Relaxed structures from a DFT study of SiCl2 adsorbed on hydroxylated monoclinic ZrO2(-111), with 4.5 bridging OH per nm²

They can include metastable forms and reference structures, such as a clean host or a free molecule. Learned potentials proposed many of the starting structures, and made any amorphous part.

A slab (Cl2H12O78SiZr36), relaxed in r2SCAN+rVV10 with the first 45 atoms held:
129
Lattice="11.9703 0 0 -4.9808 11.1149 0 0 0 31" pbc="T T F"
H 0.136 2.003 5.001
H 6.455 5.707 5.001
H 0.808 9.414 5
H 7.439 2.711 5.131
H 1.79 6.416 5.131
H -3.862 10.115 5.135
O -0.314 2.757 5.399
O 6.005 6.461 5.4
O 0.357 10.167 5.4
O 7.946 3.331 5.665
O 2.297 7.037 5.664
O -3.355 10.739 5.665
O 10.665 0.424 6.316
O 5.014 4.129 6.315
O -0.636 7.834 6.316
O 4.149 0.677 6.63
O 8.146 0.699 6.563
Zr 9.684 2.355 6.648
O -1.501 4.382 6.631
O 2.496 4.404 6.561
Zr 4.033 6.059 6.648
O -3.155 8.109 6.562
O 4.819 8.087 6.63
Zr -1.617 9.764 6.647
Zr 3.741 2.632 7.046
Zr -1.91 6.337 7.046
Zr 4.411 10.042 7.046
Zr 6.226 0.108 7.101
Zr 0.575 3.813 7.1
Zr 6.894 7.518 7.101
O 1.75 2.014 7.175
O 8.07 5.719 7.178
O 2.42 9.424 7.178
Zr 0.501 0.4 7.405
Zr 6.821 4.106 7.405
Zr 1.17 7.811 7.405
O 5.89 2.14 7.743
O 0.24 5.845 7.743
O 6.559 9.55 7.743
O -0.659 2.231 8.026
O 5.661 5.936 8.027
O 0.011 9.641 8.027
O 8.57 3.07 8.241
O 2.919 6.775 8.241
O -2.731 10.48 8.24
O 3.794 3.005 8.987
O -1.86 6.707 8.991
O 4.473 10.426 8.991
O 6.686 0.189 9.314
O 1.03 3.9 9.311
O 7.353 7.602 9.325
O 0.24 0.312 9.545
O 6.568 4.022 9.542
O 0.909 7.721 9.546
Zr 5.554 2.028 9.836
Zr -0.09 5.736 9.846
Zr 6.227 9.443 9.865
O 4.249 0.465 10.035
O -1.408 4.17 10.031
O 4.917 7.877 10.028
Zr -0.271 2.333 10.154
Zr 6.039 6.042 10.172
Zr 0.389 9.744 10.168
Zr 8.622 3.56 10.269
Zr 2.967 7.256 10.26
Zr -2.682 10.958 10.261
O 9.745 1.736 10.444
O 4.087 5.434 10.399
O -1.566 9.13 10.404
Zr 8.44 0.146 10.581
Zr 2.776 3.867 10.586
Zr -2.881 7.565 10.594
O 1.794 1.868 10.868
O 8.093 5.568 10.907
O 2.454 9.28 10.882
O 7.296 1.991 11.087
O 1.65 5.693 11.111
O -4.002 9.403 11.12
O 4.581 2.943 11.435
O -1.111 6.595 11.444
O 5.22 10.315 11.466
O -0.178 2.854 12.159
O 6.086 6.5 12.202
O 0.426 10.181 12.187
O 3.328 7.341 12.392
O -2.333 11.062 12.399
O 8.924 3.668 12.474
O 8.1 0.039 12.687
O 2.455 3.742 12.682
O -3.224 7.45 12.696
Zr 1.543 1.767 13.025
Zr 2.174 9.173 13.024
Zr 7.825 5.493 13.067
O 0.245 0.184 13.305
Zr 7.694 2.026 13.266
Zr 2.144 5.784 13.338
O 0.939 7.574 13.312
Zr -3.564 9.488 13.343
Zr 4.582 3.24 13.389
Zr -1.065 6.976 13.383
Zr 5.245 10.69 13.443
O 6.621 3.843 13.542
O 5.758 1.424 13.67
Zr -1.232 3.629 13.722
O 9.765 1.643 13.813
O 0.192 5.196 13.788
O 4.189 5.209 13.8
Zr 4.965 7.266 13.787
O -1.477 8.918 13.778
O 6.467 8.901 13.786
Zr -0.692 10.939 13.78
O 3.317 1.754 14.125
O -2.328 5.461 14.123
O 3.97 9.165 14.082
O 0.438 2.589 14.701
O 6.679 6.327 14.776
O 1.064 10.004 14.753
O 3.04 6.848 15.034
O -2.638 10.534 15.031
H 1.588 10.63 15.269
H 0.125 1.976 15.376
H 6.455 5.6 15.367
H 2.598 7.598 15.448
H 1.923 0.158 15.482
O 9.867 3.191 15.8
Si 8.752 1.866 15.909
Cl 10.114 0.179 16.304
H 9.79 3.839 16.511
Cl 8.141 2.258 17.912

A slab (Cl2H12O78SiZr36), relaxed in r2SCAN+rVV10 with the first 45 atoms held:
129
Lattice="11.9703 0 0 -4.9808 11.1149 0 0 0 31" pbc="T T F"
H 0.136 2.003 5.001
H 6.455 5.707 5.001
H 0.808 9.414 5
H 7.439 2.711 5.131
H 1.79 6.416 5.131
H -3.862 10.115 5.135
O -0.314 2.757 5.399
O 6.005 6.461 5.4
O 0.357 10.167 5.4
O 7.946 3.331 5.665
O 2.297 7.037 5.664
O -3.355 10.739 5.665
O 10.665 0.424 6.316
O 5.014 4.129 6.315
O -0.636 7.834 6.316
O 4.149 0.677 6.63
O 8.146 0.699 6.563
Zr 9.684 2.355 6.648
O -1.501 4.382 6.631
O 2.496 4.404 6.561
Zr 4.033 6.059 6.648
O -3.155 8.109 6.562
O 4.819 8.087 6.63
Zr -1.617 9.764 6.647
Zr 3.741 2.632 7.046
Zr -1.91 6.337 7.046
Zr 4.411 10.042 7.046
Zr 6.226 0.108 7.101
Zr 0.575 3.813 7.1
Zr 6.894 7.518 7.101
O 1.75 2.014 7.175
O 8.07 5.719 7.178
O 2.42 9.424 7.178
Zr 0.501 0.4 7.405
Zr 6.821 4.106 7.405
Zr 1.17 7.811 7.405
O 5.89 2.14 7.743
O 0.24 5.845 7.743
O 6.559 9.55 7.743
O -0.659 2.231 8.026
O 5.661 5.936 8.027
O 0.011 9.641 8.027
O 8.57 3.07 8.241
O 2.919 6.775 8.241
O -2.731 10.48 8.24
O 3.799 3.014 8.981
O -1.86 6.703 8.992
O 4.474 10.424 8.991
O 6.689 0.194 9.315
O 1.023 3.903 9.314
O 7.354 7.597 9.327
O 0.238 0.312 9.546
O 6.57 4.022 9.545
O 0.909 7.725 9.543
Zr 5.553 2.029 9.833
Zr -0.091 5.741 9.845
Zr 6.227 9.443 9.867
O 4.248 0.464 10.015
O 4.919 7.874 10.021
O -1.405 4.168 10.053
Zr -0.272 2.332 10.17
Zr 6.039 6.041 10.177
Zr 0.388 9.749 10.168
Zr 8.626 3.558 10.276
Zr 2.969 7.263 10.257
Zr -2.682 10.961 10.254
O 9.739 1.732 10.443
O 4.089 5.437 10.405
O -1.562 9.13 10.408
Zr 8.444 0.141 10.579
Zr 2.773 3.872 10.572
Zr -2.879 7.565 10.592
O 1.8 1.873 10.851
O 8.097 5.563 10.914
O 2.449 9.286 10.879
O 7.292 1.992 11.099
O 1.649 5.705 11.103
O -3.998 9.402 11.109
O 4.558 2.922 11.424
O -1.11 6.597 11.446
O 5.21 10.294 11.47
O -0.199 2.788 12.186
O 6.084 6.506 12.211
O 0.433 10.216 12.187
O 3.337 7.359 12.386
O -2.311 11.067 12.386
O 8.944 3.65 12.5
O 8.11 0.052 12.685
O 2.45 3.758 12.661
O -3.216 7.461 12.693
Zr 1.543 1.761 13.005
Zr 2.181 9.186 13.019
Zr 7.827 5.482 13.066
O 0.242 0.174 13.22
Zr 7.656 2.035 13.243
Zr 2.142 5.805 13.315
O 0.935 7.602 13.266
Zr -3.567 9.498 13.325
Zr 4.558 3.264 13.37
O 6.582 3.857 13.408
Zr -1.068 7.003 13.382
Zr 5.26 10.678 13.46
O 5.744 1.451 13.696
Zr -1.205 3.695 13.76
O 4.174 5.229 13.783
O 0.195 5.256 13.822
Zr 4.965 7.259 13.798
O -1.475 8.94 13.796
O 6.482 8.909 13.83
Zr -0.7 10.953 13.777
O 9.719 1.61 13.926
O 3.308 1.768 14.129
O -2.34 5.486 14.136
O 3.979 9.161 14.09
O 0.513 2.623 14.655
O 1.068 10.012 14.749
O 6.688 6.3 14.765
O 3.015 6.857 15.024
O -2.702 10.547 15.014
H 1.601 10.604 15.291
H 7.182 6.777 15.438
H 2.573 7.603 15.444
H 1.793 0.138 15.454
O 7.945 1.969 15.474
H 0.795 2.736 15.565
Si 9.658 2.207 15.756
Cl 10.49 0.204 16.206
H 7.393 2.266 16.207
Cl 9.288 2.662 17.874
